Relaxed structures from a DFT study of Cu on Ga's site at the As core of the 90° Shockley partial in GaAs (F-43m)

They can include metastable forms and reference structures, such as a clean host or a free molecule. Learned potentials proposed many of the starting structures, and made any amorphous part.

The defect in the dipole's cell (As288CuGa287, charge -1, net moment 1 μB), relaxed in r2SCAN:
576
Lattice="19.6274 -19.6999 0.0151 21.968 19.6999 -0.0305 0 0 16.0337" pbc="T T T"
Ga 22.723 -15.994 0.009
As 15.68 -13.529 0.009
As 22.627 -13.538 0.005
Ga 18.004 -12.708 0.01
As 10.982 -10.246 0.021
As 17.974 -10.248 0.006
Ga 20.298 -9.433 0.002
As 20.337 -6.975 0
Ga 29.55 -6.227 -0.002
Ga 8.594 -6.112 0.017
As 29.554 -3.754 -0.001
As 8.501 -3.656 0.016
As 22.775 -3.694 -0.004
Ga 3.803 -2.863 0.014
Ga 18.198 -2.87 -0.002
As 18.539 -0.425 -0.002
Ga 1.1 0.417 0.02
As 35.442 2.827 0.004
As 21.146 2.87 -0.005
Ga 16.643 3.749 -0.002
Ga 23.477 3.707 -0.008
Ga 37.753 3.711 -0.012
As 30.602 6.113 0.032
As 16.71 6.184 0.004
As 23.583 6.164 -0.002
Ga 19.002 6.99 -0.002
Ga 25.911 6.981 0.003
Ga 32.939 6.964 0
As 12.134 9.399 -0.011
As 19.019 9.437 0.003
As 25.945 9.442 -0.001
Ga 14.423 10.203 0.032
Ga 21.315 10.265 -0.006
Ga 28.271 10.266 0.011
As 21.273 12.72 -0.01
As 28.244 12.73 -0.006
Ga 16.677 13.459 -0.006
Ga 23.575 13.546 -0.012
As 23.466 16.001 -0.022
Ga 18.834 16.796 -0.021
As 3.443 -0.413 0.076
Ga 7.907 0.402 0.057
Ga 30.585 3.627 0.087
As 14.4 12.64 0.074
Ga 31.859 -3.028 0.209
Ga 13.89 0.616 0.267
As 32.425 -0.633 0.727
Ga 11.646 0.608 1.301
As 34.719 -0.619 1.742
Ga 12.18 -6.047 1.942
As 12.242 -3.566 1.851
As 28.791 -0.476 1.946
Ga 24.336 0.423 1.927
As 10.971 2.928 1.893
Ga 8.709 7.015 1.941
As 16.979 -16.816 2.012
Ga 19.284 -15.984 2.015
As 19.172 -13.532 2.011
As 26.049 -13.505 1.985
Ga 14.472 -12.742 2.015
Ga 21.479 -12.714 2.007
As 14.469 -10.259 2.008
As 21.445 -10.259 2.004
As 28.31 -10.256 1.981
Ga 30.623 -9.51 2
Ga 9.817 -9.384 2.03
Ga 16.806 -9.432 2.012
Ga 23.75 -9.433 2
As 30.606 -7.084 2.018
As 16.847 -6.964 2.016
As 23.778 -6.982 1.999
As 9.829 -6.892 2.016
Ga 19.187 -6.153 2.006
Ga 26.089 -6.18 1.984
As 5.019 -3.666 2.026
As 19.313 -3.693 2.013
As 26.171 -3.72 1.993
Ga 35.095 -3.042 2.009
Ga 21.653 -2.861 1.996
Ga 28.479 -2.942 2.002
Ga 14.689 -2.81 1.976
As 21.979 -0.412 1.981
Ga 17.505 0.41 2.029
Ga 39.264 0.43 1.972
As 4.238 2.873 1.998
As 17.719 2.867 2.002
As 24.64 2.874 1.986
Ga 34.15 3.574 2.009
Ga 20.023 3.697 2.002
Ga 27.011 3.675 1.999
Ga 6.494 3.756 1.959
Ga 13.215 3.814 1.969
As 27.088 6.146 2.002
As 34.101 6.077 1.995
As 13.273 6.228 2.002
As 20.128 6.153 2.002
Ga 15.575 6.981 2.012
Ga 22.435 6.988 2.002
Ga 29.435 6.95 2.042
As 15.582 9.415 2.028
As 22.47 9.447 2.001
As 29.462 9.438 2.015
Ga 17.867 10.237 2.01
Ga 24.783 10.276 2.001
As 17.828 12.685 2.01
As 24.755 12.736 1.996
Ga 20.11 13.522 1.998
Ga 27.074 13.573 2.001
As 19.995 15.977 1.984
Ga 22.274 16.817 1.981
As 21.952 19.274 1.984
Ga 32.888 -6.312 2.121
Ga 7.342 -2.789 2.063
As 15.213 -0.401 2.058
Ga 4.644 0.426 2.063
As 31.706 2.773 2.138
As 32.846 -3.876 2.239
As 7.028 -0.337 2.201
Ga 31.033 0.393 2.456
As 11.757 -0.361 3.633
Ga 11.193 -2.748 3.912
As 38.068 -0.43 3.915
Ga 27.65 0.401 3.902
Ga 35.682 0.411 3.88
Ga 9.86 3.802 3.922
As 9.848 6.231 3.938
As 20.438 -16.823 4.017
Ga 22.731 -15.993 4.02
As 15.676 -13.542 4.014
As 22.621 -13.544 4.012
Ga 18 -12.718 4.013
Ga 24.914 -12.72 4.005
As 10.982 -10.258 4.026
As 17.974 -10.259 4.011
As 24.87 -10.275 4.004
Ga 27.169 -9.478 3.993
Ga 13.306 -9.384 4.004
Ga 20.296 -9.441 4.008
As 20.333 -6.984 4.006
As 27.16 -7.044 3.999
As 13.327 -6.896 3.982
Ga 29.472 -6.34 4.012
Ga 22.65 -6.156 4.001
Ga 15.686 -6.109 4.018
Ga 8.672 -5.997 4.027
As 29.454 -3.921 4.003
As 36.228 -3.771 4.034
As 22.766 -3.7 3.999
As 15.783 -3.643 4.028
As 8.698 -3.49 4.03
Ga 3.778 -2.875 4.019
Ga 18.168 -2.851 4.015
Ga 25.084 -2.881 3.995
As 3.439 -0.421 4.016
As 25.35 -0.424 3.97
Ga 1.121 0.422 3.994
Ga 14.059 0.392 4.047
Ga 20.879 0.418 4.02
As 28.149 2.83 4.025
As 14.289 2.863 3.955
As 21.158 2.871 4.002
As 35.411 2.857 3.997
As 7.575 2.997 3.987
Ga 16.583 3.68 4.002
Ga 23.49 3.703 3.995
Ga 37.749 3.699 3.978
As 16.683 6.134 4.013
As 23.596 6.166 4.001
Ga 32.94 6.948 4.008
Ga 12.14 7.012 4.002
Ga 18.981 6.959 4.007
Ga 25.925 6.995 4.002
As 12.13 9.436 4.009
As 19.01 9.411 4.009
As 25.967 9.464 4.001
Ga 14.437 10.19 4.04
Ga 21.305 10.25 4.007
Ga 28.299 10.307 4.01
As 21.266 12.706 4.004
As 28.304 12.791 4
Ga 16.683 13.477 4.023
Ga 23.566 13.534 3.999
As 23.448 15.988 3.988
Ga 18.84 16.816 3.982
As 18.528 -0.408 4.073
Ga 30.569 3.612 4.134
As 30.596 6.101 4.073
As 14.421 12.619 4.086
Ga 31.664 -3.053 4.246
Ga 8.069 0.608 4.286
As 31.151 -0.643 4.774
Ga 10.309 0.599 5.326
As 28.848 -0.626 5.764
As 34.769 -0.484 5.929
Ga 39.242 0.418 5.929
As 10.941 2.92 5.903
As 16.956 -16.825 6.017
Ga 19.269 -15.997 6.02
As 19.161 -13.541 6.02
As 26.047 -13.504 6.023
Ga 14.508 -12.701 6.019
Ga 21.471 -12.723 6.018
As 21.435 -10.268 6.015
As 28.31 -10.26 6.001
As 14.486 -10.233 6.005
Ga 30.615 -9.485 6.03
Ga 9.818 -9.388 6.03
Ga 16.82 -9.423 6.013
Ga 23.74 -9.444 6.008
As 30.598 -7.058 6.034
As 16.858 -6.964 6.008
As 23.759 -6.995 6.008
As 9.828 -6.897 6.028
Ga 19.194 -6.153 6.01
Ga 26.069 -6.209 6.011
Ga 12.177 -6.049 6.006
As 26.13 -3.76 6.01
As 4.994 -3.697 6.015
As 19.322 -3.698 6.006
As 12.23 -3.563 6.004
Ga 28.434 -3.037 6.001
Ga 35.065 -2.952 6.022
Ga 21.661 -2.868 6.008
Ga 7.303 -2.81 6.013
As 21.993 -0.419 6.016
Ga 24.313 0.435 5.998
As 4.234 2.878 6.012
As 17.699 2.862 6.012
As 24.623 2.884 6.007
Ga 13.234 3.706 5.968
Ga 20.016 3.685 6.004
Ga 26.978 3.705 6
Ga 34.23 3.689 6.039
Ga 6.5 3.757 6.017
As 20.124 6.145 6.01
As 13.259 6.152 5.988
As 27.077 6.167 6.012
As 34.153 6.154 6.012
Ga 8.713 7.004 5.961
Ga 15.554 6.955 6.018
Ga 22.434 6.976 6.005
Ga 29.42 6.978 6.049
As 15.573 9.396 6.041
As 22.467 9.435 6.008
As 29.456 9.456 6.022
Ga 17.864 10.217 6.014
Ga 24.78 10.261 6.006
As 17.83 12.664 6.018
As 24.746 12.719 6.001
Ga 20.106 13.527 6.007
Ga 27.062 13.55 5.998
As 19.996 15.986 5.992
Ga 22.278 16.825 5.992
As 21.968 19.285 5.965
Ga 32.891 -6.301 6.1
Ga 14.645 -2.782 6.055
As 6.748 -0.401 6.094
Ga 4.467 0.416 6.053
Ga 17.331 0.417 6.07
As 32.856 -3.863 6.18
As 14.936 -0.334 6.197
As 31.905 2.823 6.153
Ga 32.541 0.435 6.47
As 10.197 -0.388 7.637
Ga 10.815 -2.773 7.912
As 25.513 -0.423 7.937
Ga 27.905 0.425 7.898
Ga 35.919 0.386 7.886
Ga 9.874 3.77 7.924
As 20.429 -16.825 8.026
Ga 22.722 -15.995 8.026
As 15.679 -13.531 8.027
As 22.625 -13.539 8.022
Ga 18.002 -12.71 8.027
Ga 24.909 -12.677 8.015
As 10.982 -10.247 8.038
As 17.972 -10.25 8.023
As 24.884 -10.236 8.014
Ga 13.316 -9.412 8.014
Ga 20.295 -9.434 8.02
Ga 27.192 -9.431 8.01
As 20.33 -6.976 8.02
As 27.208 -6.987 8.012
As 13.357 -6.94 7.989
Ga 22.652 -6.155 8.018
Ga 8.594 -6.112 8.033
Ga 15.708 -6.139 8.016
As 29.546 -3.756 8.049
As 36.213 -3.801 8.011
As 8.502 -3.657 8.033
As 15.836 -3.684 8.011
As 22.772 -3.694 8.015
Ga 3.803 -2.864 8.031
Ga 18.198 -2.87 8.016
Ga 25.098 -2.871 8.017
As 18.539 -0.426 8.016
As 38.217 -0.439 7.966
Ga 1.1 0.416 8.037
Ga 20.861 0.419 8
As 35.441 2.825 8.023
As 7.629 2.878 7.998
As 21.146 2.869 8.013
As 28.185 2.867 7.98
As 14.36 2.996 8.008
Ga 16.643 3.748 8.016
Ga 23.476 3.707 8.01
Ga 37.752 3.71 8.005
As 30.602 6.112 8.047
As 9.842 6.2 7.959
As 16.71 6.183 8.024
As 23.583 6.164 8.015
Ga 12.141 6.973 7.988
Ga 19.002 6.989 8.016
Ga 25.911 6.981 8.019
Ga 32.938 6.964 8.017
As 12.133 9.395 7.998
As 19.019 9.436 8.023
As 25.945 9.442 8.016
Ga 14.42 10.203 8.043
Ga 21.314 10.264 8.013
Ga 28.271 10.266 8.027
As 21.273 12.719 8.011
As 28.244 12.73 8.011
Ga 16.665 13.456 8.015
Ga 23.575 13.545 8.007
As 23.465 16 7.997
Ga 18.833 16.794 8
Ga 29.532 -6.229 8.058
As 3.442 -0.414 8.093
Ga 7.906 0.4 8.074
Ga 30.586 3.625 8.103
As 14.38 12.64 8.102
Ga 31.852 -3.032 8.244
Ga 13.891 0.615 8.285
As 32.419 -0.633 8.75
Ga 11.645 0.609 9.318
As 34.714 -0.627 9.76
As 12.243 -3.566 9.868
Ga 24.338 0.423 9.949
As 10.97 2.928 9.911
As 16.979 -16.817 10.029
Ga 19.284 -15.985 10.032
As 19.171 -13.533 10.028
As 26.048 -13.507 10.002
Ga 14.472 -12.741 10.033
Ga 21.48 -12.714 10.024
As 14.469 -10.258 10.025
As 21.445 -10.26 10.021
As 28.315 -10.261 10.003
Ga 30.622 -9.472 10
Ga 9.817 -9.383 10.046
Ga 16.806 -9.431 10.03
Ga 23.751 -9.431 10.023
As 16.846 -6.964 10.034
As 23.782 -6.982 10.017
As 9.829 -6.892 10.033
Ga 19.186 -6.153 10.027
Ga 26.106 -6.189 10.041
Ga 12.18 -6.047 9.959
As 5.02 -3.667 10.043
As 19.313 -3.693 10.032
As 26.185 -3.724 10.011
Ga 35.075 -3.054 10.03
Ga 21.654 -2.863 10.018
Ga 14.689 -2.809 9.994
As 28.794 -0.465 9.96
As 21.98 -0.412 9.999
Ga 17.506 0.41 10.047
Ga 39.263 0.428 9.99
As 4.237 2.872 10.015
As 17.719 2.867 10.021
As 24.641 2.873 10.003
Ga 34.15 3.578 10.027
Ga 20.022 3.697 10.02
Ga 27.012 3.676 10.014
Ga 6.493 3.755 9.976
Ga 13.212 3.821 9.986
As 27.088 6.146 10.017
As 34.102 6.08 10.012
As 13.267 6.237 10.02
As 20.128 6.153 10.02
Ga 8.707 7.017 9.959
Ga 15.569 6.986 10.027
Ga 22.435 6.987 10.02
As 15.572 9.419 10.046
As 22.469 9.446 10.019
As 29.463 9.438 10.031
Ga 17.859 10.238 10.027
Ga 24.783 10.274 10.019
As 17.816 12.685 10.03
As 24.756 12.735 10.014
Ga 20.101 13.521 10.016
Ga 27.075 13.573 10.019
As 19.993 15.975 10.003
Ga 22.273 16.816 9.999
As 21.951 19.273 10.002
As 30.516 -7.079 10.079
Ga 32.807 -6.329 10.145
Ga 28.498 -2.933 10.084
Ga 7.342 -2.79 10.08
As 15.214 -0.4 10.077
Ga 4.644 0.424 10.081
Ga 29.436 6.95 10.058
As 7.028 -0.338 10.218
As 31.709 2.779 10.154
As 32.825 -3.888 10.27
Ga 31.028 0.403 10.481
As 11.757 -0.36 11.65
Ga 11.193 -2.748 11.929
As 38.064 -0.432 11.932
Ga 27.654 0.41 11.917
Ga 35.677 0.409 11.896
Ga 9.859 3.805 11.94
As 20.439 -16.822 12.034
Ga 22.733 -15.992 12.037
As 15.676 -13.542 12.031
As 22.624 -13.541 12.029
Ga 18.001 -12.718 12.03
Ga 24.919 -12.715 12.021
As 10.983 -10.256 12.043
As 17.976 -10.259 12.028
As 24.881 -10.27 12.02
Ga 13.307 -9.383 12.021
Ga 20.298 -9.441 12.026
Ga 27.181 -9.435 12.006
As 20.337 -6.984 12.024
As 27.26 -7.022 11.995
As 13.327 -6.895 11.999
Cu 29.506 -6.336 12.042
Ga 22.658 -6.159 12.02
Ga 15.686 -6.108 12.036
Ga 8.672 -5.997 12.044
As 29.433 -4.012 12.015
As 22.771 -3.702 12.017
As 15.783 -3.643 12.045
As 8.698 -3.49 12.047
Ga 3.778 -2.876 12.036
Ga 18.168 -2.85 12.032
Ga 25.094 -2.889 12.01
As 3.439 -0.421 12.034
As 25.356 -0.427 11.987
Ga 1.121 0.422 12.011
Ga 20.881 0.418 12.037
As 28.149 2.837 12.041
As 14.287 2.868 11.973
As 21.159 2.871 12.019
As 35.411 2.857 12.013
As 7.574 2.997 12.004
Ga 16.581 3.684 12.018
Ga 23.491 3.703 12.012
Ga 37.749 3.699 11.995
As 16.679 6.138 12.029
As 9.847 6.233 11.956
As 23.597 6.166 12.017
Ga 12.134 7.035 12.019
Ga 18.977 6.96 12.023
Ga 25.926 6.993 12.019
Ga 32.94 6.95 12.025
As 19.005 9.413 12.025
As 12.109 9.455 12.026
As 25.968 9.463 12.018
Ga 21.301 10.25 12.023
Ga 28.299 10.306 12.027
As 21.264 12.706 12.018
As 28.304 12.79 12.016
Ga 16.653 13.473 12.039
Ga 23.564 13.533 12.014
As 23.448 15.988 12.004
Ga 18.833 16.814 11.998
As 36.219 -3.774 12.051
As 18.529 -0.408 12.09
Ga 14.057 0.397 12.063
As 30.597 6.105 12.09
Ga 14.416 10.198 12.056
As 14.384 12.625 12.103
Ga 30.569 3.617 12.15
Ga 31.6 -3.064 12.265
Ga 8.069 0.609 12.303
As 31.146 -0.634 12.796
Ga 10.309 0.6 13.341
As 28.85 -0.61 13.782
As 34.764 -0.484 13.946
Ga 39.241 0.418 13.944
As 10.941 2.922 13.921
As 16.957 -16.824 14.033
Ga 19.27 -15.996 14.037
As 19.163 -13.54 14.037
As 26.05 -13.502 14.04
Ga 14.509 -12.698 14.035
Ga 21.474 -12.721 14.035
As 21.44 -10.266 14.032
As 28.322 -10.251 14.008
As 14.488 -10.231 14.022
Ga 9.818 -9.388 14.047
Ga 16.821 -9.422 14.03
Ga 23.746 -9.44 14.019
As 16.86 -6.963 14.024
As 23.784 -6.994 14.019
As 30.548 -7.032 14.002
As 9.828 -6.897 14.045
Ga 19.197 -6.153 14.026
Ga 26.114 -6.217 13.98
Ga 12.177 -6.049 14.023
As 26.146 -3.764 14.022
As 4.995 -3.696 14.032
As 19.324 -3.698 14.023
As 12.23 -3.563 14.021
Ga 28.452 -3.029 13.959
Ga 35.049 -2.955 14.034
Ga 21.664 -2.868 14.021
Ga 7.303 -2.809 14.03
As 21.996 -0.42 14.032
Ga 24.317 0.434 14.011
As 4.234 2.879 14.029
As 17.698 2.864 14.027
As 24.625 2.883 14.025
Ga 13.232 3.716 13.985
Ga 20.016 3.686 14.02
Ga 26.979 3.704 14.019
Ga 6.501 3.76 14.033
As 20.123 6.146 14.026
As 13.254 6.162 14.004
As 27.077 6.167 14.031
As 34.155 6.158 14.028
Ga 8.714 7.017 13.976
Ga 15.55 6.961 14.034
Ga 22.433 6.976 14.021
As 22.466 9.435 14.024
As 29.456 9.456 14.04
Ga 17.857 10.218 14.03
Ga 24.78 10.26 14.022
As 17.825 12.664 14.026
As 24.746 12.719 14.016
Ga 20.102 13.527 14.018
Ga 27.062 13.55 14.014
As 19.995 15.986 14.006
Ga 22.277 16.826 14.007
As 21.968 19.286 13.981
Ga 30.621 -9.431 14.063
Ga 32.84 -6.319 14.131
Ga 14.645 -2.781 14.071
As 6.749 -0.4 14.111
Ga 4.468 0.417 14.07
Ga 17.331 0.418 14.086
Ga 34.232 3.694 14.056
Ga 29.421 6.979 14.066
As 15.565 9.401 14.055
As 32.841 -3.871 14.182
As 14.935 -0.332 14.213
As 31.907 2.832 14.171
Ga 32.538 0.444 14.482
As 10.197 -0.387 15.653
Ga 10.815 -2.773 15.929
Ga 27.91 0.423 15.908
Ga 35.921 0.388 15.897
Ga 9.875 3.774 15.941
As 20.43 -16.824 16.043
Ga 24.911 -12.675 16.03
As 24.888 -10.234 16.028
Ga 13.316 -9.412 16.031
Ga 27.196 -9.429 16.007
As 27.221 -6.984 16.019
As 13.358 -6.94 16.006
Ga 22.662 -6.155 16.024
Ga 15.709 -6.139 16.032
As 36.214 -3.798 16.02
As 15.836 -3.684 16.026
Ga 25.1 -2.871 16.014
As 25.516 -0.422 15.953
As 38.219 -0.437 15.982
Ga 20.862 0.419 16.014
As 7.63 2.88 16.014
As 28.186 2.866 16.003
As 14.361 2.997 16.022
As 9.842 6.204 15.974
Ga 12.143 6.977 16.012
